Relaxed structures: P-3m1 MgBr2(0001) on P21/m PbTi3O7(001)

2 cells of MgBr2(0001) on 1 of PbTi3O7(001), with [11-20] along [010]; the film is strained by −0.4% and −0.6% in the plane and +0.8% along its normal. The learned potential PET-MAD placed the film on the substrate, for up to three pairs of terminations. DFT then relaxed up to 6 Å on each side of the interface, with the rest of the substrate held and the rest of the film rigid, and the same atoms of each slab alone.

The interface (12 Br, 6 Mg, 28 O, 4 Pb and 12 Ti atoms), relaxed in r2SCAN+rVV10:
62
Lattice="3.8079 0 0 0 6.5848 0 0 0 51.2" pbc="T T F"
O 2.854 1.172 6.529
Pb 0.947 2.668 6.782
O 2.854 4.562 7.688
Ti 2.851 6.394 7.735
O 0.948 6.572 8.026
O 0.948 2.515 9.093
O 2.852 0.556 9.552
Ti 0.949 0.778 9.818
Pb 2.853 3.824 9.939
O 0.948 5.472 10.541
O 0.949 1.133 11.713
Ti 0.952 5.727 12.334
O 0.952 3.81 12.622
O 2.856 5.806 12.738
Ti 0.952 2.176 13.303
O 2.856 1.917 13.764
O 0.952 0.093 14.212
Ti 2.856 6.419 14.674
O 0.952 2.789 15.238
O 2.856 4.785 15.354
Ti 2.856 2.868 15.642
O 2.856 0.895 16.266
O 2.856 3.151 17.44
Pb 0.952 4.875 17.691
Ti 2.856 1.275 18.222
O 0.952 1.482 18.509
O 2.856 6.071 18.71
O 0.952 4.048 19.879
O 2.856 2.053 20.08
Ti 0.952 2.26 20.367
Pb 2.856 5.244 20.898
O 0.952 0.384 21.149
O 0.952 2.611 22.32
Ti 0.953 0.655 22.966
O 0.951 5.31 23.153
O 2.855 0.683 23.413
Ti 0.951 3.705 23.846
O 2.855 3.565 24.274
O 0.951 1.554 24.835
Ti 2.855 1.208 25.399
O 0.951 4.306 25.765
Ti 2.853 4.247 26.059
O 2.855 6.229 26.188
O 2.855 2.55 26.709
Br 0.953 1.335 29.089
Br 2.858 4.643 29.084
Mg 2.857 0.28 30.572
Mg 0.954 3.493 30.59
Br 2.857 2.445 32.114
Br 0.953 5.713 32.066
Br 0.952 1.337 35.357
Br 2.856 4.63 35.357
Mg 2.857 0.241 36.862
Mg 0.953 3.534 36.862
Br 2.857 2.436 38.366
Br 0.953 5.728 38.366
Br 0.948 1.331 41.675
Br 2.852 4.623 41.675
Mg 2.85 0.235 43.18
Mg 0.946 3.528 43.18
Br 2.853 2.43 44.691
Br 0.949 5.723 44.691

The strained slab of P-3m1 MgBr2(0001) alone (12 Br and 6 Mg atoms), relaxed in r2SCAN+rVV10:
18
Lattice="3.8079 0 0 0 6.5848 0 0 0 28.8" pbc="T T F"
Br 0.95 1.337 6.576
Br 2.854 4.629 6.576
Mg 2.852 0.241 8.087
Mg 0.948 3.534 8.087
Br 2.854 2.435 9.591
Br 0.95 5.727 9.591
Br 0.95 1.338 12.89
Br 2.854 4.63 12.89
Mg 2.855 0.242 14.395
Mg 0.951 3.534 14.395
Br 2.856 2.436 15.899
Br 0.952 5.729 15.899
Br 0.946 1.331 19.208
Br 2.85 4.623 19.208
Mg 2.849 0.236 20.712
Mg 0.945 3.528 20.712
Br 2.851 2.431 22.224
Br 0.947 5.723 22.224

The interface (12 Br, 6 Mg, 28 O, 4 Pb and 12 Ti atoms), relaxed in r2SCAN+rVV10:
62
Lattice="3.8079 0 0 0 6.5848 0 0 0 51.84" pbc="T T F"
O 0.955 0.889 6.639
O 0.955 3.872 7.118
Ti 0.956 5.826 7.366
O 2.858 5.766 7.659
Ti 0.956 2.302 7.916
O 2.858 1.983 8.498
O 0.954 6.561 9.125
Ti 2.859 6.417 9.535
O 0.954 2.863 9.916
O 2.86 4.82 10.248
Ti 2.854 2.895 10.382
O 2.855 0.94 11.045
O 2.856 3.151 12.205
Pb 0.952 4.875 12.456
Ti 2.856 1.275 12.987
O 0.952 1.482 13.274
O 2.856 6.071 13.475
O 0.952 4.048 14.644
O 2.856 2.053 14.845
Ti 0.952 2.26 15.132
Pb 2.856 5.244 15.663
O 0.952 0.384 15.914
O 0.952 2.64 17.088
Ti 0.952 0.667 17.712
O 0.952 5.335 18
O 2.856 0.746 18.116
Ti 0.952 3.701 18.68
O 2.856 3.442 19.142
O 0.952 1.618 19.59
Ti 2.856 1.359 20.051
O 0.952 4.314 20.616
O 2.856 6.31 20.732
Ti 2.856 4.393 21.02
O 2.855 2.403 21.642
O 2.854 4.645 22.819
Pb 0.949 6.277 23.412
Ti 2.853 2.758 23.54
O 0.95 2.977 23.815
O 2.854 1.016 24.244
O 2.853 3.545 25.338
Ti 0.949 3.709 25.629
O 0.949 5.556 25.677
Pb 2.852 0.805 26.555
O 0.949 2.326 26.812
Br 2.837 3.021 29.634
Br 0.933 6.282 29.63
Mg 0.932 1.927 31.116
Mg 2.837 5.186 31.167
Br 2.835 0.816 32.628
Br 0.932 4.104 32.667
Br 2.819 3.01 35.891
Br 0.915 6.303 35.891
Mg 0.916 1.915 37.395
Mg 2.82 5.207 37.395
Br 2.821 0.817 38.9
Br 0.917 4.109 38.9
Br 2.815 3.004 42.208
Br 0.911 6.296 42.208
Mg 0.91 1.908 43.713
Mg 2.814 5.201 43.713
Br 2.816 0.811 45.225
Br 0.913 4.103 45.225
